Relaxed structures from a DFT study of a free-standing (111) film of 6 cation layers cut from polar orthorhombic (Pca21) HfO2; polar axis c, 1×2 cell, with 2 × (OH⁻ added on the positive face and H⁺ added on the negative face) per 90 Å² cell

They can include metastable forms, forms that only their symmetry keeps from distorting, and reference structures, such as a clean host or a free molecule. Many lattices were held, and may come from another functional. Learned potentials proposed many of the starting structures, and made any amorphous part.

A film (4 H, 48 Hf and 98 O atoms), relaxed in r2SCAN+rVV10:
150
Lattice="7.1084 0 0 7.0753 12.638 0 0 0 32.9" pbc="T T F"
H 8.525 3.792 7.037
H 9.129 11.495 7.016
O 7.986 3.329 7.687
O 9.057 10.931 7.792
O 4.61 6.344 8.174
O 12.147 11.943 8.232
O 0.502 0.431 8.316
O 8.758 5.804 8.27
O 7.113 8.809 8.401
O 3.674 2.678 8.454
Hf 7.027 11.205 8.928
Hf 3.487 4.89 9.01
O 10.439 8.808 8.973
Hf 1.707 1.83 9.083
Hf 5.36 7.946 9.137
Hf 5.177 1.286 9.21
Hf 8.7 7.67 9.179
Hf 10.636 10.927 9.241
Hf 7.252 4.571 9.348
O 6.716 2.593 9.588
O 3.274 0.334 9.714
O 6.918 6.591 9.83
O 12.547 9.999 9.931
O 9.048 3.765 10.071
O 5.126 4.598 10.133
O 8.519 10.918 10.229
O 9.943 6.386 10.392
O 13.269 12.585 10.457
O 1.538 1.407 11.148
O 4.513 2.039 11.105
O 8.153 8.363 11.094
O 5.124 7.72 11.164
O 10.712 10.925 11.411
O 7.239 4.643 11.514
Hf 3.408 0.45 11.884
Hf 5.351 3.677 11.985
Hf 6.993 6.774 11.953
Hf 12.298 9.669 12.079
Hf 8.844 10.022 12.056
Hf 7.093 0.235 12.227
Hf 8.781 3.321 12.15
O 3.355 4.459 12.311
Hf 10.679 6.554 12.253
O 6.851 10.775 12.364
O 6.896 2.288 12.729
O 10.449 8.615 12.713
O 5.436 5.724 12.904
O 8.958 12.05 12.91
O 5.079 0.189 13.032
O 8.677 6.512 13.04
O 2.795 1.967 13.289
O 6.346 8.317 13.277
O 11.644 10.363 14.032
O 5.115 3.397 14.106
O 8.136 4.036 14.066
O 8.651 9.717 14.134
O 7.179 0.294 14.442
O 10.745 6.619 14.46
Hf 6.963 2.453 14.855
Hf 10.513 8.781 14.852
Hf 8.876 5.691 14.976
Hf 12.39 12.004 14.956
Hf 5.194 5.317 15.051
Hf 8.719 11.654 15.061
O 3.329 0.136 15.223
Hf 3.544 2.238 15.154
O 6.878 6.453 15.193
Hf 7.079 8.561 15.158
O 3.333 4.284 15.67
O 6.859 10.604 15.669
O 5.402 1.415 15.834
O 8.945 7.734 15.834
O 1.549 2.168 15.957
O 5.089 8.498 15.959
O 6.353 3.992 16.226
O 9.894 10.315 16.225
O 4.578 6.026 16.996
O 8.103 12.349 16.996
O 8.652 5.407 17.059
O 12.187 11.726 17.057
O 3.617 2.292 17.385
O 7.154 8.607 17.385
Hf 3.404 4.451 17.799
Hf 6.934 10.771 17.797
Hf 1.753 1.378 17.901
Hf 5.29 7.695 17.903
Hf 5.185 1.008 17.978
Hf 8.725 7.33 17.982
O 6.874 2.13 18.129
Hf 7.079 4.237 18.1
O 10.413 8.449 18.129
Hf 10.617 10.559 18.097
O 6.863 6.284 18.608
O 10.397 12.604 18.606
O 8.937 3.422 18.774
O 12.474 9.741 18.775
O 5.089 4.155 18.897
O 8.624 10.474 18.894
O 9.912 6.003 19.15
O 13.445 12.322 19.151
O 4.589 1.686 19.932
O 8.127 8.005 19.932
O 1.56 1.111 20.012
O 5.099 7.429 20.012
O 7.147 4.291 20.325
O 10.683 10.612 20.325
Hf 3.396 0.138 20.718
Hf 6.934 6.457 20.719
Hf 5.295 3.348 20.847
Hf 8.832 9.669 20.845
Hf 8.707 3.033 20.973
Hf 3.519 6.261 21.015
Hf 12.244 9.352 20.972
Hf 7.055 12.58 21.014
O 3.306 4.13 21.065
O 6.844 10.45 21.065
O 6.853 1.954 21.563
O 10.391 8.274 21.562
O 5.36 5.427 21.693
O 8.897 11.747 21.692
O 8.641 6.102 21.798
O 12.178 12.421 21.798
O 2.844 1.681 22.113
O 6.381 8 22.112
O 5.095 3.142 22.93
O 8.073 3.705 22.891
O 8.633 9.461 22.929
O 11.61 10.024 22.89
O 0.056 0.011 23.261
O 3.594 6.33 23.261
Hf 8.8 5.453 23.717
Hf 12.337 11.772 23.716
Hf 6.932 2.1 23.762
Hf 5.077 4.969 23.773
Hf 10.47 8.419 23.761
Hf 8.614 11.288 23.772
Hf 3.364 1.973 24.009
Hf 6.902 8.293 24.008
O 6.791 6.033 24.069
O 10.328 12.352 24.069
O 5.224 1.111 24.532
O 3.224 4.118 24.482
O 8.762 7.43 24.531
O 6.762 10.437 24.481
O 1.52 1.778 24.759
O 5.057 8.097 24.758
O 6.179 3.634 25.117
O 9.717 9.953 25.116
H 6.678 3.924 25.884
H 10.215 10.243 25.883

A film (4 H, 48 Hf and 98 O atoms), relaxed in r2SCAN+rVV10:
150
Lattice="7.1084 0 0 7.0753 12.638 0 0 0 32.9" pbc="T T F"
H 12.231 9.89 6.976
H 9.214 10.188 7.111
O 11.65 9.487 7.627
O 9.111 10.81 7.837
O 0.727 0.357 8.322
O 8.638 5.654 8.338
O 4.45 6.401 8.292
O 12.299 12.056 8.253
O 3.598 2.663 8.451
O 7.196 8.848 8.455
O 6.82 2.697 8.932
Hf 7.127 11.179 8.936
Hf 3.43 4.869 9.073
Hf 5.278 8.073 9.089
Hf 5.246 1.291 9.17
Hf 1.85 1.699 9.185
Hf 10.753 10.856 9.173
Hf 8.648 7.648 9.301
Hf 7.207 4.62 9.491
O 10.304 8.805 9.5
O 3.358 0.288 9.721
O 6.847 6.633 9.884
O 12.648 10.061 10.034
O 8.979 3.677 10.078
O 5.117 4.522 10.155
O 8.514 11.031 10.325
O 6.281 0.099 10.465
O 9.822 6.268 10.484
O 4.575 2.047 11.088
O 1.583 1.381 11.196
O 5.077 7.733 11.192
O 8.076 8.383 11.179
O 10.754 10.947 11.438
O 7.204 4.613 11.565
Hf 3.47 0.417 11.9
Hf 6.937 6.809 12.009
Hf 5.297 3.674 12.074
Hf 12.3 9.673 12.106
Hf 8.882 10.039 12.066
Hf 8.787 3.302 12.208
Hf 7.131 0.205 12.27
O 3.338 4.453 12.35
Hf 10.654 6.586 12.286
O 6.859 10.786 12.431
O 6.904 2.279 12.756
O 10.437 8.628 12.76
O 5.402 5.725 12.943
O 9.009 12.049 12.962
O 5.109 0.193 13.067
O 8.643 6.516 13.084
O 2.844 1.97 13.31
O 6.302 8.314 13.34
O 8.144 4.023 14.102
O 11.632 10.377 14.08
O 5.119 3.398 14.164
O 8.647 9.717 14.162
O 7.198 0.299 14.485
O 10.729 6.621 14.491
Hf 6.967 2.447 14.896
Hf 10.509 8.789 14.89
Hf 8.867 5.696 15.01
Hf 12.401 12.003 14.995
Hf 5.185 5.328 15.102
Hf 8.73 11.649 15.094
Hf 3.545 2.233 15.201
O 6.871 6.455 15.234
Hf 7.08 8.569 15.199
O 3.337 0.139 15.271
O 3.329 4.285 15.711
O 6.863 10.608 15.709
O 5.408 1.415 15.874
O 8.943 7.735 15.876
O 1.552 2.168 15.995
O 5.085 8.501 16.002
O 6.357 3.995 16.263
O 9.886 10.313 16.269
O 4.573 6.03 17.035
O 8.106 12.35 17.037
O 8.65 5.41 17.098
O 12.189 11.726 17.096
O 3.619 2.292 17.429
O 7.154 8.612 17.425
Hf 3.399 4.452 17.84
Hf 6.937 10.774 17.837
Hf 1.753 1.376 17.943
Hf 5.29 7.7 17.944
Hf 5.187 1.007 18.02
Hf 8.724 7.332 18.021
Hf 7.079 4.24 18.138
Hf 10.617 10.56 18.138
O 6.875 2.131 18.168
O 10.413 8.451 18.174
O 6.861 6.287 18.647
O 10.399 12.605 18.647
O 8.936 3.424 18.814
O 12.475 9.743 18.817
O 5.088 4.158 18.935
O 8.625 10.477 18.936
O 9.91 6.005 19.191
O 13.446 12.323 19.192
O 4.589 1.688 19.972
O 8.125 8.008 19.972
O 1.56 1.112 20.052
O 5.098 7.431 20.053
O 7.146 4.294 20.364
O 10.684 10.614 20.364
Hf 3.396 0.14 20.759
Hf 6.933 6.459 20.758
Hf 5.294 3.351 20.886
Hf 8.832 9.672 20.886
Hf 8.706 3.035 21.012
Hf 12.243 9.354 21.012
O 3.305 4.133 21.104
Hf 3.518 6.263 21.055
O 6.843 10.452 21.107
Hf 7.055 12.582 21.056
O 6.853 1.957 21.601
O 10.39 8.277 21.6
O 5.359 5.429 21.733
O 8.897 11.749 21.734
O 8.64 6.105 21.838
O 12.178 12.424 21.839
O 2.842 1.683 22.153
O 6.379 8.002 22.153
O 8.071 3.709 22.929
O 11.609 10.028 22.93
O 5.094 3.144 22.97
O 8.632 9.463 22.97
O 0.055 0.015 23.303
O 3.593 6.334 23.302
Hf 6.932 2.103 23.801
Hf 5.076 4.972 23.812
Hf 8.799 5.457 23.757
Hf 10.469 8.422 23.801
Hf 8.613 11.29 23.813
Hf 12.336 11.775 23.758
Hf 3.363 1.976 24.049
Hf 6.901 8.296 24.048
O 6.789 6.036 24.11
O 10.327 12.355 24.11
O 3.223 4.122 24.521
O 6.761 10.441 24.522
O 5.223 1.115 24.571
O 8.76 7.433 24.571
O 1.519 1.784 24.8
O 5.056 8.102 24.8
O 6.179 3.637 25.155
O 9.717 9.956 25.156
H 6.675 3.926 25.924
H 10.213 10.244 25.924

A film (4 H, 48 Hf and 98 O atoms), relaxed in r2SCAN+rVV10:
150
Lattice="7.1084 0 0 7.0753 12.638 0 0 0 32.7" pbc="T T F"
H 5.633 5.291 6.987
H 9.17 11.609 6.986
O 5.632 4.543 7.595
O 9.17 10.862 7.595
O 0.719 0.335 8.058
O 8.658 5.664 8.076
O 4.257 6.654 8.058
O 12.195 11.983 8.076
O 3.612 2.532 8.247
O 7.15 8.851 8.247
Hf 3.569 4.854 8.728
Hf 7.107 11.173 8.728
Hf 5.202 1.273 8.995
Hf 1.805 1.714 9.003
O 6.841 2.566 8.999
Hf 8.74 7.592 8.995
Hf 5.343 8.033 9.003
O 10.378 8.885 8.999
Hf 7.12 4.613 9.106
Hf 10.658 10.932 9.106
O 3.318 0.305 9.624
O 6.856 6.624 9.624
O 9.032 3.715 9.775
O 12.57 10.034 9.776
O 5.004 4.639 10.084
O 8.542 10.958 10.084
O 6.305 0.004 10.238
O 9.843 6.323 10.239
O 4.599 2.033 10.909
O 8.136 8.352 10.909
O 1.559 1.405 11.007
O 5.097 7.724 11.007
O 7.19 4.606 11.287
O 10.728 10.925 11.287
Hf 3.44 0.452 11.762
Hf 6.978 6.771 11.762
Hf 8.759 3.346 11.934
Hf 5.311 3.681 11.875
Hf 12.296 9.665 11.934
Hf 8.848 10 11.875
Hf 7.112 0.219 12.059
Hf 10.65 6.538 12.059
O 3.317 4.452 12.193
O 6.854 10.772 12.193
O 6.902 2.281 12.554
O 10.44 8.6 12.554
O 5.43 5.728 12.747
O 8.968 12.047 12.747
O 5.111 0.181 12.864
O 8.648 6.5 12.864
O 2.818 1.988 13.105
O 6.356 8.307 13.105
O 8.118 4.035 13.875
O 11.656 10.354 13.875
O 5.114 3.395 13.961
O 8.652 9.714 13.961
O 7.19 0.291 14.284
O 10.727 6.61 14.284
Hf 6.971 2.45 14.683
Hf 10.508 8.769 14.683
Hf 8.867 5.68 14.799
Hf 12.405 11.999 14.799
Hf 5.188 5.327 14.89
Hf 8.726 11.646 14.89
O 3.337 0.132 15.038
Hf 3.543 2.236 14.988
O 6.875 6.452 15.038
Hf 7.08 8.555 14.988
O 3.326 4.28 15.503
O 6.864 10.599 15.503
O 5.405 1.411 15.665
O 8.943 7.73 15.665
O 1.552 2.167 15.786
O 5.09 8.486 15.786
O 6.359 3.991 16.056
O 9.896 10.31 16.056
O 4.574 6.025 16.829
O 8.111 12.344 16.829
O 8.652 5.404 16.889
O 12.19 11.723 16.889
O 3.618 2.287 17.218
O 7.156 8.606 17.218
Hf 3.402 4.448 17.631
Hf 6.939 10.767 17.631
Hf 1.755 1.374 17.734
Hf 5.292 7.693 17.734
Hf 5.188 1.006 17.811
Hf 8.726 7.325 17.811
Hf 7.08 4.236 17.928
Hf 10.618 10.555 17.928
O 6.877 2.126 17.959
O 10.415 8.445 17.959
O 6.863 6.282 18.438
O 10.4 12.601 18.438
O 8.938 3.419 18.605
O 12.475 9.738 18.605
O 5.09 4.151 18.726
O 8.628 10.47 18.726
O 9.912 6 18.982
O 13.449 12.319 18.982
O 1.563 1.107 19.843
O 4.592 1.683 19.763
O 5.1 7.426 19.843
O 8.129 8.002 19.763
O 7.148 4.289 20.155
O 10.686 10.608 20.155
Hf 3.399 0.135 20.549
Hf 6.936 6.454 20.549
Hf 5.297 3.346 20.676
Hf 8.835 9.665 20.676
Hf 8.709 3.03 20.802
Hf 3.52 6.258 20.845
Hf 12.246 9.349 20.802
Hf 7.058 12.577 20.845
O 3.309 4.128 20.894
O 6.846 10.447 20.894
O 6.855 1.952 21.392
O 10.393 8.271 21.392
O 5.362 5.424 21.523
O 8.899 11.743 21.523
O 8.643 6.099 21.628
O 12.181 12.418 21.628
O 2.847 1.678 21.942
O 6.384 7.997 21.942
O 8.075 3.702 22.72
O 11.613 10.021 22.72
O 5.097 3.139 22.76
O 8.635 9.458 22.76
O 0.058 0.008 23.092
O 3.595 6.327 23.092
Hf 8.802 5.451 23.547
Hf 12.34 11.77 23.547
Hf 6.934 2.097 23.591
Hf 5.079 4.966 23.603
Hf 10.472 8.416 23.591
Hf 8.617 11.285 23.603
Hf 3.367 1.971 23.838
Hf 6.904 8.29 23.838
O 6.793 6.03 23.898
O 10.331 12.349 23.898
O 3.227 4.116 24.313
O 6.764 10.435 24.313
O 5.226 1.109 24.363
O 8.764 7.428 24.363
O 1.522 1.775 24.587
O 5.06 8.094 24.587
O 6.183 3.632 24.946
O 9.721 9.951 24.946
H 6.681 3.921 25.714
H 10.219 10.24 25.714
